Relaxed surfaces of CaGe2O5 (Pbam)

Miller indices refer to the conventional cell with roughly a = 7.3 Å, b = 8.3 Å, c = 5.7 Å. A slab's termination, or an adsorbate's site, needn't be the most stable one. Unless it was free, the lattice is the bulk crystal's, which may come from another functional.

A (201) slab (12 Ca, 24 Ge and 60 O atoms), relaxed in RPBE:
96
Lattice="8.4396 0 0 0 13.9229 0 0 0 24.7405" pbc="T T F"
O 6.635 0.846 7.333
O 6.025 7.807 7.333
O 4.542 5.037 8.145
Ca 6.76 5.791 8.103
O 8.118 11.998 8.145
Ca 5.899 12.753 8.103
O 8.134 3.567 8.162
O 4.525 10.528 8.162
Ge 7.258 2.056 8.382
Ge 5.401 9.017 8.382
O 3.177 2.074 8.561
O 1.043 9.035 8.561
Ge 4.292 3.437 8.894
Ge 8.367 10.399 8.894
O 5.833 2.707 9.403
O 6.826 9.668 9.403
O 2.342 6.432 9.502
O 1.878 13.394 9.502
O 8.044 0.994 9.774
O 8.263 6.493 9.815
O 4.615 7.956 9.774
O 4.396 13.454 9.815
Ca 1.172 4.283 9.916
Ca 3.048 11.245 9.916
Ge 2.965 0.892 10.001
Ge 1.255 7.854 10.001
Ge 4.083 6.068 10.079
Ge 0.136 13.03 10.079
O 3.641 4.232 10.418
O 0.579 11.194 10.418
O 5.904 5.733 10.55
O 6.755 12.694 10.55
O 1.735 2.015 10.913
O 2.485 8.976 10.913
Ge 7.184 6.938 11.333
Ge 5.475 13.9 11.333
O 4.157 1.369 11.4
O 7.985 3.507 11.385
O 0.063 8.331 11.4
O 4.674 10.469 11.385
Ge 0.007 1.627 11.589
Ge 4.212 8.589 11.589
Ca 5.667 3.399 11.686
Ca 6.992 10.36 11.686
O 3.607 6.711 11.918
O 0.613 13.673 11.918
O 6.679 1.161 12.118
O 5.98 8.122 12.118
O 1.76 4.57 12.623
O 2.459 11.531 12.623
O 7.826 5.981 12.822
O 4.833 12.942 12.822
Ca 2.772 2.332 13.054
Ca 1.447 9.293 13.054
Ge 8.432 4.103 13.152
Ge 4.227 11.065 13.152
O 4.283 4.361 13.341
O 8.376 11.322 13.341
O 0.454 2.223 13.355
Ge 2.964 5.753 13.407
O 3.766 9.184 13.355
Ge 1.256 12.715 13.407
O 6.705 3.715 13.828
O 5.955 10.677 13.828
O 1.685 6.959 14.19
O 2.535 13.92 14.19
O 4.798 1.498 14.322
O 7.861 8.459 14.322
Ge 5.475 4.838 14.739
Ge 8.303 6.623 14.661
Ge 7.185 11.799 14.739
Ge 4.356 13.585 14.661
Ca 7.268 1.447 14.824
Ca 5.392 8.408 14.824
O 4.043 6.199 14.926
O 0.176 13.16 14.926
O 0.396 4.736 14.967
O 3.824 11.697 14.967
O 6.562 6.259 15.239
O 6.097 13.221 15.239
O 2.607 3.024 15.338
O 1.613 9.985 15.338
Ge 4.147 2.293 15.847
Ge 0.072 9.254 15.847
O 5.263 3.656 16.18
O 7.397 10.618 16.18
Ge 1.182 3.674 16.358
Ge 3.038 10.636 16.358
O 3.898 0.693 16.595
O 0.305 2.164 16.578
Ca 2.541 6.9 16.638
O 0.322 7.655 16.595
O 3.914 9.125 16.578
Ca 1.679 13.862 16.638
O 1.805 4.884 17.408
O 2.415 11.846 17.408

A (201) slab with OH added as an adsorbate (12 Ca, 24 Ge, 1 H and 61 O atoms, net moment 1 μB), relaxed in RPBE with the first 48 atoms held:
98
Lattice="8.4396 0 0 0 13.9229 0 0 0 24.7405" pbc="T T F"
O 6.635 0.846 6.083
O 6.025 7.807 6.083
O 8.134 3.567 6.912
O 4.542 5.037 6.895
Ca 6.76 5.791 6.853
O 4.525 10.528 6.912
O 8.118 11.998 6.895
Ca 5.899 12.753 6.853
Ge 7.258 2.056 7.132
Ge 5.401 9.017 7.132
O 3.177 2.074 7.311
O 1.043 9.035 7.311
Ge 4.292 3.437 7.644
Ge 8.367 10.399 7.644
O 5.833 2.707 8.153
O 6.826 9.668 8.153
O 2.342 6.432 8.252
O 1.878 13.394 8.252
O 8.044 0.994 8.524
O 4.615 7.956 8.524
O 8.263 6.493 8.565
O 4.396 13.454 8.565
Ca 1.172 4.283 8.666
Ca 3.048 11.245 8.666
Ge 2.965 0.892 8.751
Ge 4.083 6.068 8.829
Ge 1.255 7.854 8.751
Ge 0.136 13.03 8.829
O 3.641 4.232 9.168
O 0.579 11.194 9.168
O 5.904 5.733 9.3
O 6.755 12.694 9.3
O 1.735 2.015 9.663
O 2.485 8.976 9.663
O 4.157 1.369 10.15
O 7.985 3.507 10.135
Ge 7.184 6.938 10.083
O 0.063 8.331 10.15
O 4.674 10.469 10.135
Ge 5.475 13.9 10.083
Ge 0.007 1.627 10.339
Ge 4.212 8.589 10.339
Ca 5.667 3.399 10.436
Ca 6.992 10.36 10.436
O 3.607 6.711 10.668
O 0.613 13.673 10.668
O 6.679 1.161 10.868
O 5.98 8.122 10.868
O 1.761 4.568 11.386
O 2.472 11.514 11.37
O 7.834 5.969 11.526
O 4.854 12.939 11.563
Ca 2.822 2.282 11.905
Ge 0.014 4.028 11.903
Ca 1.449 9.314 11.853
Ge 4.251 11.083 11.892
O 0.463 2.195 12.112
O 4.274 4.351 12.093
O 3.772 9.182 12.106
O 8.384 11.319 12.071
Ge 1.277 12.718 12.143
Ge 2.976 5.747 12.174
O 6.706 3.708 12.542
O 5.972 10.653 12.58
O 2.551 0.001 12.845
O 1.643 6.949 12.982
O 4.787 1.542 13.285
Ge 8.267 6.541 13.26
O 7.922 8.382 13.397
Ge 5.454 4.793 13.503
Ge 7.21 11.803 13.477
Ge 4.347 13.611 13.492
Ca 7.185 1.456 13.557
Ca 5.429 8.407 13.578
O 0.39 4.7 13.693
O 4.03 6.209 13.678
O 3.852 11.7 13.709
O 0.214 13.156 13.663
O 6.575 6.229 13.949
O 6.133 13.216 13.941
O 1.617 10.105 14.08
O 2.594 2.929 14.177
O 5.279 3.705 14.936
Ge 0.158 9.356 14.851
Ge 4.102 2.278 14.986
Ge 3.087 10.64 15.04
O 7.421 10.704 14.954
Ge 1.174 3.648 15.099
O 3.84 0.369 15.189
O 0.233 2.176 15.33
O 3.959 9.143 15.303
Ca 1.592 0.043 15.368
Ca 2.52 7.023 15.47
O 0.646 8.194 16.014
O 1.744 4.925 16.128
O 2.469 11.861 16.154
O 3.712 2.369 16.766
H 3.746 3.299 17.051

A (201) slab (12 Ca, 24 Ge and 60 O atoms), relaxed in RPBE with the first 48 atoms held:
96
Lattice="8.4396 0 0 0 13.9229 0 0 0 24.7405" pbc="T T F"
O 6.635 0.846 6.083
O 6.025 7.807 6.083
O 8.134 3.567 6.912
O 4.542 5.037 6.895
Ca 6.76 5.791 6.853
O 4.525 10.528 6.912
O 8.118 11.998 6.895
Ca 5.899 12.753 6.853
Ge 7.258 2.056 7.132
Ge 5.401 9.017 7.132
O 3.177 2.074 7.311
O 1.043 9.035 7.311
Ge 4.292 3.437 7.644
Ge 8.367 10.399 7.644
O 5.833 2.707 8.153
O 6.826 9.668 8.153
O 2.342 6.432 8.252
O 1.878 13.394 8.252
O 8.044 0.994 8.524
O 4.615 7.956 8.524
O 8.263 6.493 8.565
O 4.396 13.454 8.565
Ca 1.172 4.283 8.666
Ca 3.048 11.245 8.666
Ge 2.965 0.892 8.751
Ge 4.083 6.068 8.829
Ge 1.255 7.854 8.751
Ge 0.136 13.03 8.829
O 3.641 4.232 9.168
O 0.579 11.194 9.168
O 5.904 5.733 9.3
O 6.755 12.694 9.3
O 1.735 2.015 9.663
O 2.485 8.976 9.663
O 4.157 1.369 10.15
O 7.985 3.507 10.135
Ge 7.184 6.938 10.083
O 0.063 8.331 10.15
O 4.674 10.469 10.135
Ge 5.475 13.9 10.083
Ge 0.007 1.627 10.339
Ge 4.212 8.589 10.339
Ca 5.667 3.399 10.436
Ca 6.992 10.36 10.436
O 3.607 6.711 10.668
O 0.613 13.673 10.668
O 6.679 1.161 10.868
O 5.98 8.122 10.868
O 1.748 4.571 11.382
O 2.472 11.533 11.38
O 7.808 5.966 11.53
O 4.852 12.927 11.529
Ca 2.788 2.33 11.874
Ge 8.433 4.036 11.911
Ca 1.432 9.293 11.873
Ge 4.226 10.998 11.91
O 0.455 2.196 12.115
O 4.28 4.36 12.082
O 3.765 9.158 12.115
O 8.379 11.323 12.081
Ge 2.961 5.754 12.176
Ge 1.26 12.717 12.177
O 6.684 3.692 12.568
O 5.975 10.654 12.568
O 2.585 0.002 12.947
O 1.637 6.961 12.951
Ge 8.262 6.555 13.26
Ge 4.398 13.517 13.259
O 4.734 1.43 13.407
O 7.927 8.391 13.406
Ge 5.443 4.835 13.496
Ge 7.217 11.797 13.495
Ca 7.239 1.461 13.649
Ca 5.421 8.423 13.648
O 0.347 4.737 13.682
O 4.022 6.217 13.675
O 3.872 11.699 13.681
O 0.201 13.177 13.677
O 6.1 13.214 13.95
O 6.56 6.252 13.953
O 2.597 3.167 14.075
O 1.623 10.127 14.074
Ge 4.037 2.412 14.862
Ge 0.182 9.373 14.86
O 5.253 3.737 14.957
O 7.407 10.698 14.956
Ge 1.157 3.72 15.114
Ge 3.063 10.682 15.112
O 0.276 2.212 15.313
O 3.944 9.174 15.312
Ca 1.714 0.056 15.562
Ca 2.506 7.018 15.552
O 3.584 1.25 16.034
O 0.64 8.214 16.031
O 1.687 4.983 16.147
O 2.536 11.942 16.149
